Relaxed structures from a DFT study of Bi on Ge's site at the coherent twin boundary on (111) in Ge (Fd-3m)

They can include metastable forms, forms that only their symmetry keeps from distorting, and reference structures, such as a clean host or a free molecule. Many lattices were held, and may come from another functional. Learned potentials proposed many of the starting structures, and made any amorphous part.

A periodic cell with the fault and a point defect at one site (1 Bi and 239 Ge atoms, charge +1), relaxed in r2SCAN:
240
Lattice="12.0491 -6.9566 0 0 13.9131 0 0 0 32.8123" pbc="T T T"
Ge 10.019 -3.466 2.411
Ge 4.028 -0.007 2.433
Ge 8.035 0.003 2.434
Ge 12.047 0 2.433
Ge 2.008 3.492 2.433
Ge 6.047 3.49 2.411
Ge 10.043 3.476 2.434
Ge 12.038 6.95 2.433
Ge 4.02 6.956 2.434
Ge 8.032 6.959 2.434
Ge 2.009 10.41 2.411
Ge 6.023 10.432 2.433
Ge 12.032 -4.627 3.203
Ge 4.035 2.329 3.203
Ge 2.009 12.733 3.203
Ge 6.034 -1.164 3.254
Ge 10.04 -1.156 3.256
Ge 8.038 2.319 3.255
Ge 2.009 5.806 3.254
Ge 6.028 5.8 3.255
Ge 10.034 5.793 3.254
Ge -0.001 9.272 3.255
Ge 4.019 9.273 3.255
Ge 8.03 9.276 3.255
Ge 11.857 -4.526 5.642
Ge 4.208 2.429 5.641
Ge 2.009 12.531 5.641
Ge 6.028 -1.161 5.708
Ge 10.018 -1.141 5.712
Ge 8.062 2.33 5.712
Ge 12.043 2.288 5.712
Ge 2.009 5.801 5.709
Ge 6.049 5.816 5.712
Ge 10.039 5.796 5.709
Ge 4.021 9.245 5.712
Ge 8.003 9.285 5.712
Ge 8.031 -2.317 6.551
Ge 12.03 -2.264 6.557
Bi 2.008 1.159 6.551
Ge 6.083 1.15 6.556
Ge 10.042 1.159 6.552
Ge 8.038 4.64 6.55
Ge 12.014 4.592 6.556
Ge 4.038 4.692 6.556
Ge 2.009 8.113 6.551
Ge 6.025 8.116 6.552
Ge 9.984 8.107 6.556
Ge 4.055 11.55 6.557
Ge 4.025 -2.325 9.036
Ge 8.035 -2.319 9.029
Ge 6.035 1.156 9.035
Ge 10.042 1.16 9.031
Ge 0 4.647 9.036
Ge 4.019 4.647 9.035
Ge 8.033 4.638 9.028
Ge 12.043 4.632 9.035
Ge 2.009 8.117 9.029
Ge 6.026 8.116 9.031
Ge 10.033 8.113 9.035
Ge 2.01 1.16 9.267
Ge 8.029 -4.635 9.859
Ge 12.009 -4.615 9.894
Ge 6.029 -1.162 9.859
Ge 10.036 -1.157 9.859
Ge 4.057 2.342 9.894
Ge 8.037 2.322 9.859
Ge 2.009 5.802 9.859
Ge 6.03 5.799 9.859
Ge 10.037 5.794 9.858
Ge 0.001 9.27 9.859
Ge 4.016 9.27 9.859
Ge 2.009 12.707 9.894
Ge 8.032 -4.637 12.315
Ge 12.036 -4.63 12.345
Ge 6.027 -1.16 12.315
Ge 10.04 -1.158 12.315
Ge 4.032 2.327 12.345
Ge 8.036 2.32 12.315
Ge 2.009 5.799 12.315
Ge 6.027 5.799 12.315
Ge 10.04 5.797 12.315
Ge 0.001 9.274 12.315
Ge 4.018 9.274 12.315
Ge 2.009 12.738 12.345
Ge 6.024 -3.479 13.131
Ge 10.028 -3.471 13.148
Ge 4.02 -0.002 13.135
Ge 8.033 0.001 13.131
Ge 2.008 3.482 13.135
Ge 6.038 3.486 13.147
Ge 10.043 3.478 13.131
Ge -0.001 6.955 13.131
Ge 4.018 6.956 13.131
Ge 8.033 6.958 13.131
Ge 12.046 6.954 13.136
Ge 2.008 10.419 13.148
Ge 6.025 -3.478 15.589
Ge 10.036 -3.475 15.601
Ge -0.001 0 15.593
Ge 4.018 0 15.592
Ge 8.033 0.001 15.589
Ge 2.009 3.48 15.592
Ge 6.03 3.482 15.601
Ge 10.042 3.478 15.589
Ge 0 6.956 15.589
Ge 4.017 6.956 15.589
Ge 8.033 6.957 15.589
Ge 2.009 10.429 15.601
Ge 10.039 -5.797 16.407
Ge 4.017 -2.32 16.407
Ge 8.028 -2.316 16.41
Ge 2.008 1.159 16.405
Ge 6.026 1.159 16.407
Ge 10.041 1.159 16.405
Ge -0.001 4.639 16.407
Ge 4.017 4.639 16.407
Ge 8.037 4.64 16.41
Ge 2.008 8.111 16.411
Ge 6.024 8.116 16.405
Ge -0.001 11.593 16.407
Ge 10.041 -5.797 18.864
Ge 4.017 -2.319 18.864
Ge 8.031 -2.318 18.866
Ge 2.008 1.159 18.862
Ge 6.025 1.159 18.864
Ge 10.041 1.159 18.862
Ge 0 4.638 18.864
Ge 4.016 4.638 18.864
Ge 8.035 4.639 18.866
Ge 2.008 8.113 18.866
Ge 6.025 8.116 18.862
Ge 0 11.594 18.864
Ge 8.032 -4.638 19.677
Ge 2.008 -1.16 19.676
Ge 6.023 -1.159 19.68
Ge 10.04 -1.16 19.677
Ge -0.001 2.319 19.676
Ge 4.016 2.319 19.676
Ge 8.033 2.319 19.677
Ge 2.008 5.795 19.68
Ge 6.024 5.797 19.677
Ge 10.041 5.797 19.68
Ge -0.001 9.275 19.677
Ge 4.016 9.275 19.677
Ge 8.033 -4.637 22.131
Ge 2.009 -1.159 22.13
Ge 6.024 -1.159 22.133
Ge 10.041 -1.159 22.131
Ge 0 2.319 22.13
Ge 4.017 2.319 22.13
Ge 8.033 2.319 22.131
Ge 2.009 5.797 22.133
Ge 6.025 5.798 22.131
Ge 10.042 5.798 22.133
Ge 0 9.276 22.131
Ge 4.017 9.276 22.131
Ge 6.024 -3.479 22.949
Ge 10.04 -3.478 22.949
Ge 0 0 22.949
Ge 4.015 0 22.949
Ge 8.032 0 22.949
Ge 2.008 3.477 22.949
Ge 6.024 3.478 22.949
Ge 10.04 3.478 22.949
Ge -0.001 6.956 22.949
Ge 4.016 6.956 22.95
Ge 8.032 6.957 22.949
Ge 2.008 10.435 22.949
Ge 6.024 -3.479 25.426
Ge 10.04 -3.479 25.427
Ge 0 0 25.426
Ge 4.015 0 25.426
Ge 8.032 0 25.426
Ge 2.008 3.477 25.426
Ge 6.024 3.478 25.426
Ge 10.04 3.478 25.426
Ge -0.001 6.956 25.426
Ge 4.016 6.956 25.426
Ge 8.032 6.956 25.426
Ge 2.008 10.435 25.427
Ge 8.033 -4.638 26.245
Ge 2.009 -1.159 26.245
Ge 6.024 -1.158 26.242
Ge 10.041 -1.159 26.245
Ge 0 2.319 26.245
Ge 4.017 2.319 26.245
Ge 8.033 2.319 26.245
Ge 2.009 5.796 26.242
Ge 6.025 5.797 26.245
Ge 10.042 5.798 26.242
Ge 0 9.276 26.245
Ge 4.017 9.276 26.245
Ge 8.032 -4.638 28.699
Ge 2.007 -1.16 28.7
Ge 6.022 -1.159 28.695
Ge 10.04 -1.16 28.699
Ge -0.001 2.318 28.7
Ge 4.016 2.319 28.7
Ge 8.032 2.319 28.699
Ge 2.007 5.795 28.695
Ge 6.024 5.797 28.699
Ge 10.042 5.798 28.695
Ge -0.001 9.275 28.699
Ge 4.016 9.275 28.699
Ge 10.041 -5.798 29.512
Ge 4.017 -2.319 29.512
Ge 8.029 -2.317 29.508
Ge 2.008 1.159 29.514
Ge 6.024 1.159 29.513
Ge 10.041 1.159 29.514
Ge 0 4.638 29.512
Ge 4.016 4.638 29.513
Ge 8.036 4.64 29.508
Ge 2.008 8.112 29.508
Ge 6.025 8.116 29.514
Ge 0 11.595 29.512
Ge 10.039 -5.797 31.969
Ge 8.025 -2.314 31.963
Ge 12.047 -2.318 31.969
Ge 2.008 1.159 31.973
Ge 6.026 1.159 31.97
Ge 10.041 1.159 31.971
Ge 4.017 4.639 31.97
Ge 8.04 4.642 31.963
Ge 2.008 8.107 31.963
Ge 6.025 8.116 31.971
Ge -0.001 11.592 31.969
Ge 4.016 11.592 31.969
Ge 6.024 -3.478 32.787
Ge 10.032 -3.473 32.771
Ge 0 0 32.785
Ge 4.017 0 32.786
Ge 8.033 0.001 32.788
Ge 2.008 3.479 32.786
Ge 6.034 3.484 32.771
Ge 10.042 3.478 32.788
Ge 0 6.956 32.787
Ge 4.018 6.956 32.788
Ge 8.034 6.958 32.788
Ge 2.008 10.425 32.771

A periodic cell with the fault and a point defect at one site (1 Bi and 239 Ge atoms, charge +1), relaxed in r2SCAN:
240
Lattice="12.0491 -6.9566 0 0 13.9131 0 0 0 32.8123" pbc="T T T"
Ge 10.036 -3.479 2.435
Ge 4.015 -0.052 2.398
Ge 8.04 -0.007 2.434
Ge 12.045 0.001 2.434
Ge 1.964 3.502 2.399
Ge 6.066 3.502 2.399
Ge 10.042 3.478 2.435
Ge 12.039 6.95 2.434
Ge 4.015 6.965 2.434
Ge 8.034 6.957 2.435
Ge 2.006 10.43 2.435
Ge 6.023 10.43 2.434
Ge 4.016 2.317 3.016
Ge 12.04 -4.647 3.256
Ge 6.036 -1.164 3.256
Ge 10.046 -1.164 3.264
Ge 8.04 2.309 3.256
Ge 12.048 2.318 3.259
Ge 2.01 5.808 3.255
Ge 6.021 5.808 3.255
Ge 10.034 5.793 3.264
Ge 4.015 9.281 3.264
Ge 8.032 9.274 3.259
Ge 1.995 12.749 3.256
Ge 11.991 -4.626 5.714
Ge 6.039 -1.216 5.713
Ge 10.041 -1.161 5.72
Bi 4.015 2.318 5.711
Ge 8.087 2.329 5.713
Ge 12.047 2.318 5.714
Ge 1.967 5.838 5.712
Ge 6.06 5.839 5.713
Ge 10.036 5.795 5.721
Ge 4.014 9.276 5.72
Ge 8.031 9.274 5.714
Ge 1.989 12.698 5.713
Ge 8.053 -2.34 6.554
Ge 12.044 -2.317 6.565
Ge 6.212 1.049 6.626
Ge 1.819 1.05 6.627
Ge 10.068 1.151 6.554
Ge 8.034 4.639 6.564
Ge 12.026 4.617 6.554
Ge 4.014 4.855 6.627
Ge 2 8.144 6.554
Ge 6.03 8.144 6.554
Ge 10.012 8.107 6.554
Ge 4.015 11.589 6.565
Ge 4.015 -2.319 9.043
Ge 8.036 -2.323 9.034
Ge 12.048 -2.318 9.043
Ge 10.046 1.158 9.034
Ge 8.031 4.638 9.042
Ge 12.043 4.634 9.034
Ge 2.005 8.123 9.034
Ge 6.025 8.123 9.034
Ge 10.034 8.115 9.034
Ge 1.982 1.145 9.087
Ge 6.048 1.145 9.086
Ge 4.015 4.667 9.087
Ge 4.014 2.319 9.839
Ge 12.028 -4.632 9.877
Ge 6.027 -1.179 9.877
Ge 10.038 -1.159 9.861
Ge 8.049 2.324 9.877
Ge 12.046 2.319 9.863
Ge 1.992 5.811 9.877
Ge 6.036 5.811 9.877
Ge 10.039 5.798 9.86
Ge 4.014 9.274 9.861
Ge 8.03 9.275 9.862
Ge 2.001 12.734 9.877
Ge 8.033 -4.636 12.317
Ge 12.041 -4.635 12.328
Ge 6.027 -1.166 12.328
Ge 10.041 -1.158 12.317
Ge 4.016 2.32 12.304
Ge 8.04 2.322 12.328
Ge 2.002 5.804 12.328
Ge 6.03 5.804 12.328
Ge 10.04 5.799 12.316
Ge 0 9.277 12.318
Ge 4.016 9.277 12.317
Ge 2.006 12.748 12.328
Ge 10.035 -3.474 13.139
Ge 4.016 0 13.128
Ge 8.034 0 13.135
Ge 12.043 0.005 13.139
Ge 2.007 3.48 13.127
Ge 6.024 3.479 13.127
Ge 10.045 3.482 13.139
Ge 4.015 6.959 13.134
Ge 8.037 6.961 13.139
Ge 12.046 6.956 13.135
Ge 2.007 10.43 13.139
Ge 6.024 10.43 13.139
Ge 6.026 -3.479 15.594
Ge 10.04 -3.476 15.594
Ge 0.001 0.002 15.592
Ge 4.017 0.004 15.587
Ge 8.035 0.001 15.591
Ge 2.011 3.479 15.586
Ge 6.024 3.479 15.586
Ge 10.044 3.481 15.594
Ge -0.001 6.96 15.594
Ge 4.017 6.959 15.591
Ge 8.036 6.96 15.594
Ge 2.009 10.435 15.594
Ge 10.042 -5.795 16.408
Ge 4.017 -2.316 16.403
Ge 8.032 -2.317 16.408
Ge 2.008 1.161 16.404
Ge 6.025 1.161 16.404
Ge 10.04 1.162 16.408
Ge 0.001 4.639 16.403
Ge 4.017 4.639 16.403
Ge 8.032 4.639 16.402
Ge 2.009 8.117 16.408
Ge 6.025 8.116 16.408
Ge 0.001 11.596 16.408
Ge 10.044 -5.795 18.863
Ge 4.018 -2.316 18.86
Ge 8.034 -2.317 18.863
Ge 2.011 1.161 18.861
Ge 6.026 1.161 18.861
Ge 10.042 1.161 18.863
Ge 0.003 4.639 18.86
Ge 4.018 4.639 18.861
Ge 8.033 4.639 18.859
Ge 2.01 8.117 18.863
Ge 6.026 8.117 18.863
Ge 0.002 11.596 18.864
Ge 8.034 -4.637 19.675
Ge 2.01 -1.158 19.676
Ge 6.026 -1.158 19.676
Ge 10.043 -1.159 19.674
Ge 0.002 2.32 19.676
Ge 4.018 2.32 19.676
Ge 8.033 2.32 19.675
Ge 2.01 5.798 19.675
Ge 6.026 5.798 19.675
Ge 10.041 5.798 19.674
Ge 0.001 9.277 19.675
Ge 4.018 9.278 19.674
Ge 8.036 -4.636 22.129
Ge 2.012 -1.157 22.129
Ge 6.027 -1.157 22.129
Ge 10.045 -1.159 22.128
Ge 0.004 2.321 22.129
Ge 4.019 2.32 22.13
Ge 8.035 2.321 22.129
Ge 2.012 5.797 22.129
Ge 6.027 5.797 22.129
Ge 10.043 5.798 22.128
Ge 0.003 9.277 22.129
Ge 4.019 9.278 22.128
Ge 6.027 -3.477 22.947
Ge 10.043 -3.478 22.946
Ge 0.002 0.001 22.944
Ge 4.019 0.001 22.949
Ge 8.035 0.001 22.945
Ge 2.011 3.479 22.949
Ge 6.026 3.479 22.949
Ge 10.043 3.479 22.946
Ge 0.003 6.957 22.946
Ge 4.019 6.958 22.944
Ge 8.034 6.957 22.946
Ge 2.01 10.436 22.946
Ge 6.026 -3.478 25.424
Ge 10.043 -3.479 25.423
Ge 0.002 0 25.42
Ge 4.018 0 25.426
Ge 8.034 0 25.42
Ge 2.01 3.478 25.426
Ge 6.026 3.478 25.426
Ge 10.042 3.478 25.423
Ge 0.002 6.957 25.423
Ge 4.018 6.956 25.42
Ge 8.034 6.957 25.423
Ge 2.009 10.435 25.423
Ge 8.035 -4.637 26.242
Ge 2.01 -1.159 26.242
Ge 6.028 -1.158 26.242
Ge 10.042 -1.158 26.238
Ge 0.002 2.318 26.241
Ge 4.019 2.319 26.246
Ge 8.035 2.318 26.242
Ge 2.011 5.798 26.241
Ge 6.026 5.799 26.241
Ge 10.045 5.798 26.238
Ge 0.002 9.276 26.242
Ge 4.019 9.274 26.238
Ge 8.033 -4.639 28.697
Ge 12.048 -4.639 28.695
Ge 6.025 -1.161 28.695
Ge 10.037 -1.158 28.691
Ge 4.016 2.318 28.7
Ge 8.034 2.318 28.695
Ge 2.008 5.797 28.695
Ge 6.025 5.797 28.695
Ge 10.045 5.799 28.691
Ge 0 9.274 28.697
Ge 4.016 9.269 28.691
Ge 2.007 12.751 28.695
Ge 10.042 -5.798 29.512
Ge 8.033 -2.319 29.512
Ge 12.045 -2.316 29.5
Ge 2.007 1.158 29.51
Ge 6.027 1.158 29.51
Ge 10.042 1.159 29.512
Ge 4.017 4.639 29.51
Ge 8.039 4.64 29.5
Ge 2.009 8.115 29.512
Ge 6.026 8.115 29.512
Ge 0.001 11.593 29.512
Ge 4.017 11.587 29.5
Ge 10.039 -5.797 31.97
Ge 8.031 -2.322 31.97
Ge 12.035 -2.313 31.952
Ge 2.003 1.156 31.967
Ge 6.028 1.156 31.968
Ge 10.041 1.159 31.97
Ge 4.015 4.64 31.968
Ge 8.046 4.644 31.953
Ge 2.006 8.115 31.97
Ge 6.025 8.114 31.97
Ge 0 11.591 31.97
Ge 4.015 11.577 31.953
Ge 10.04 -3.479 32.788
Ge 4.016 -0.019 32.757
Ge 8.036 -0.003 32.788
Ge 1.993 3.486 32.757
Ge 6.04 3.486 32.758
Ge 10.042 3.478 32.788
Ge -0.001 6.956 32.788
Ge 4.016 6.959 32.787
Ge 8.034 6.956 32.788
Ge 12.046 6.954 32.788
Ge 2.008 10.433 32.789
Ge 6.025 10.433 32.788

A periodic cell with the fault and a point defect at one site (1 Bi and 239 Ge atoms, charge +1), relaxed in r2SCAN:
240
Lattice="12.0491 -6.9566 0 0 13.9131 0 0 0 32.8123" pbc="T T T"
Ge 10.012 -3.469 2.439
Ge 4.015 -0.221 2.366
Ge 8.038 -0.003 2.434
Ge 12.026 0.019 2.438
Ge 10.068 3.489 2.438
Ge 1.816 3.589 2.366
Ge 6.214 3.589 2.365
Ge 4.016 6.963 2.434
Ge 8.055 6.976 2.438
Ge 12.044 6.954 2.434
Ge 2.001 10.406 2.438
Ge 6.029 10.406 2.438
Ge 8.033 -4.637 3.273
Ge 11.992 -4.648 3.278
Ge 6.064 -1.202 3.277
Ge 10.04 -1.158 3.273
Bi 4.016 2.319 3.265
Ge 8.089 2.308 3.277
Ge 10.043 5.799 3.273
Ge 1.991 5.853 3.278
Ge 6.044 5.853 3.277
Ge 0 9.276 3.273
Ge 4.016 9.275 3.273
Ge 1.97 12.71 3.278
Ge 8.032 -4.637 5.728
Ge 12.04 -4.628 5.735
Ge 6.02 -1.17 5.734
Ge 10.035 -1.156 5.728
Ge 8.04 2.328 5.734
Ge 12.048 2.319 5.728
Ge 1.995 5.801 5.735
Ge 6.035 5.8 5.734
Ge 10.044 5.8 5.728
Ge 4.015 9.271 5.728
Ge 2.011 12.743 5.735
Ge 4.015 2.319 5.956
Ge 10.038 -5.796 6.557
Ge 8.034 -2.321 6.557
Ge 12.041 -2.313 6.563
Ge 1.968 1.138 6.592
Ge 6.064 1.137 6.592
Ge 10.044 1.16 6.557
Ge 8.04 4.643 6.562
Ge 12.047 4.636 6.557
Ge 4.016 4.685 6.592
Ge 2.006 8.121 6.557
Ge 6.026 8.12 6.557
Ge 4.016 11.586 6.563
Ge 10.039 -5.797 9.036
Ge 4.016 -2.317 9.042
Ge 8.035 -2.319 9.037
Ge 10.043 1.159 9.036
Ge 0.001 4.639 9.042
Ge 8.032 4.639 9.041
Ge 12.047 4.638 9.036
Ge 2.008 8.12 9.037
Ge 6.025 8.12 9.036
Ge 1.994 1.152 9.066
Ge 6.039 1.153 9.066
Ge 4.017 4.655 9.066
Ge 8.032 -4.637 9.858
Ge 12.038 -4.634 9.869
Ge 6.027 -1.168 9.869
Ge 10.04 -1.159 9.859
Ge 4.015 2.32 9.855
Ge 8.042 2.322 9.868
Ge 12.048 2.319 9.858
Ge 2.001 5.806 9.869
Ge 6.031 5.805 9.869
Ge 10.04 5.798 9.859
Ge 4.016 9.276 9.859
Ge 2.004 12.744 9.869
Ge 8.033 -4.637 12.313
Ge 12.046 -4.635 12.321
Ge 6.025 -1.163 12.321
Ge 10.041 -1.159 12.314
Ge 4.017 2.32 12.312
Ge 8.037 2.321 12.321
Ge 2.005 5.801 12.321
Ge 6.028 5.801 12.321
Ge 10.041 5.798 12.314
Ge 0 9.277 12.313
Ge 4.017 9.276 12.314
Ge 2.008 12.75 12.321
Ge 12.048 -6.957 13.13
Ge 10.038 -3.476 13.133
Ge 4.016 0 13.129
Ge 8.033 0 13.13
Ge 12.046 0.003 13.132
Ge 2.007 3.479 13.129
Ge 6.025 3.479 13.128
Ge 10.044 3.48 13.132
Ge 4.016 6.958 13.13
Ge 8.035 6.959 13.132
Ge 2.008 10.432 13.133
Ge 6.025 10.432 13.133
Ge 6.025 -3.48 15.588
Ge 10.04 -3.478 15.589
Ge 0 0 15.587
Ge 4.017 0.001 15.586
Ge 8.033 0 15.587
Ge 2.009 3.478 15.586
Ge 6.025 3.478 15.585
Ge 10.043 3.479 15.588
Ge -0.001 6.958 15.588
Ge 4.017 6.957 15.587
Ge 8.034 6.958 15.588
Ge 2.008 10.434 15.589
Ge 10.041 -5.797 16.403
Ge 4.016 -2.319 16.4
Ge 8.032 -2.319 16.403
Ge 2.008 1.159 16.401
Ge 6.025 1.159 16.401
Ge 10.04 1.16 16.403
Ge 0 4.638 16.4
Ge 4.016 4.638 16.401
Ge 8.033 4.638 16.4
Ge 2.008 8.115 16.403
Ge 6.024 8.115 16.403
Ge 0 11.594 16.403
Ge 10.042 -5.797 18.859
Ge 4.017 -2.319 18.856
Ge 8.033 -2.319 18.859
Ge 2.009 1.159 18.857
Ge 6.025 1.159 18.857
Ge 10.041 1.159 18.859
Ge 0.001 4.637 18.856
Ge 4.017 4.637 18.857
Ge 8.034 4.637 18.856
Ge 2.009 8.115 18.859
Ge 6.025 8.115 18.859
Ge 0.001 11.594 18.859
Ge 8.033 -4.638 19.672
Ge 2.009 -1.16 19.671
Ge 6.024 -1.16 19.671
Ge 10.042 -1.16 19.671
Ge 0.001 2.319 19.671
Ge 4.017 2.318 19.671
Ge 8.033 2.319 19.671
Ge 2.008 5.796 19.671
Ge 6.025 5.796 19.671
Ge 10.041 5.796 19.671
Ge 0 9.275 19.672
Ge 4.016 9.275 19.671
Ge 8.034 -4.638 22.125
Ge 2.011 -1.16 22.125
Ge 6.025 -1.159 22.124
Ge 10.043 -1.16 22.125
Ge 0.002 2.319 22.125
Ge 4.018 2.318 22.126
Ge 8.034 2.319 22.124
Ge 2.01 5.796 22.125
Ge 6.026 5.796 22.125
Ge 10.042 5.796 22.125
Ge 0.002 9.275 22.125
Ge 4.018 9.276 22.125
Ge 6.026 -3.479 22.943
Ge 10.042 -3.48 22.943
Ge 0.001 -0.001 22.94
Ge 4.017 -0.001 22.944
Ge 8.033 -0.001 22.939
Ge 2.009 3.477 22.944
Ge 6.025 3.477 22.944
Ge 10.042 3.477 22.943
Ge 0.001 6.956 22.943
Ge 4.017 6.955 22.94
Ge 8.033 6.956 22.943
Ge 2.009 10.434 22.943
Ge 6.025 -3.479 25.42
Ge 10.041 -3.479 25.42
Ge 0.002 0 25.415
Ge 4.017 -0.001 25.422
Ge 8.031 0 25.415
Ge 2.009 3.477 25.422
Ge 6.025 3.477 25.422
Ge 10.042 3.477 25.42
Ge 0.001 6.955 25.42
Ge 4.017 6.953 25.415
Ge 8.033 6.956 25.42
Ge 2.009 10.434 25.42
Ge 8.034 -4.638 26.239
Ge 2.009 -1.16 26.238
Ge 6.027 -1.159 26.238
Ge 10.039 -1.158 26.233
Ge 0.002 2.317 26.238
Ge 4.018 2.318 26.241
Ge 8.034 2.317 26.238
Ge 2.011 5.797 26.238
Ge 6.025 5.797 26.238
Ge 10.046 5.798 26.233
Ge 0.002 9.275 26.239
Ge 4.018 9.271 26.233
Ge 8.033 -4.639 28.694
Ge 12.047 -4.638 28.692
Ge 6.025 -1.162 28.692
Ge 10.033 -1.156 28.685
Ge 4.016 2.318 28.697
Ge 8.034 2.318 28.692
Ge 2.007 5.797 28.692
Ge 6.026 5.797 28.692
Ge 10.049 5.801 28.685
Ge 0 9.275 28.694
Ge 4.016 9.265 28.685
Ge 2.008 12.751 28.692
Ge 10.042 -5.797 29.51
Ge 8.032 -2.32 29.51
Ge 12.04 -2.314 29.492
Ge 2.008 1.158 29.508
Ge 6.026 1.158 29.508
Ge 10.041 1.16 29.509
Ge 4.017 4.639 29.508
Ge 8.043 4.643 29.492
Ge 2.008 8.115 29.51
Ge 6.026 8.115 29.509
Ge 0.002 11.594 29.51
Ge 4.017 11.583 29.492
Ge 12.027 -2.306 31.944
Ge 8.054 4.65 31.943
Ge 4.016 11.569 31.944
Ge 10.039 -5.795 31.968
Ge 8.031 -2.323 31.968
Ge 1.996 1.153 31.968
Ge 6.036 1.152 31.967
Ge 10.043 1.162 31.967
Ge 4.016 4.651 31.968
Ge 2.004 8.116 31.968
Ge 6.028 8.116 31.967
Ge 0.001 11.591 31.968
Ge 4.017 -0.022 32.738
Ge 1.989 3.49 32.738
Ge 6.044 3.489 32.737
Ge 10.038 -3.478 32.791
Ge 8.041 -0.005 32.789
Ge 12.048 0.003 32.791
Ge 10.044 3.478 32.791
Ge 4.017 6.967 32.789
Ge 8.035 6.959 32.791
Ge 12.041 6.952 32.789
Ge 2.007 10.433 32.791
Ge 6.026 10.432 32.791
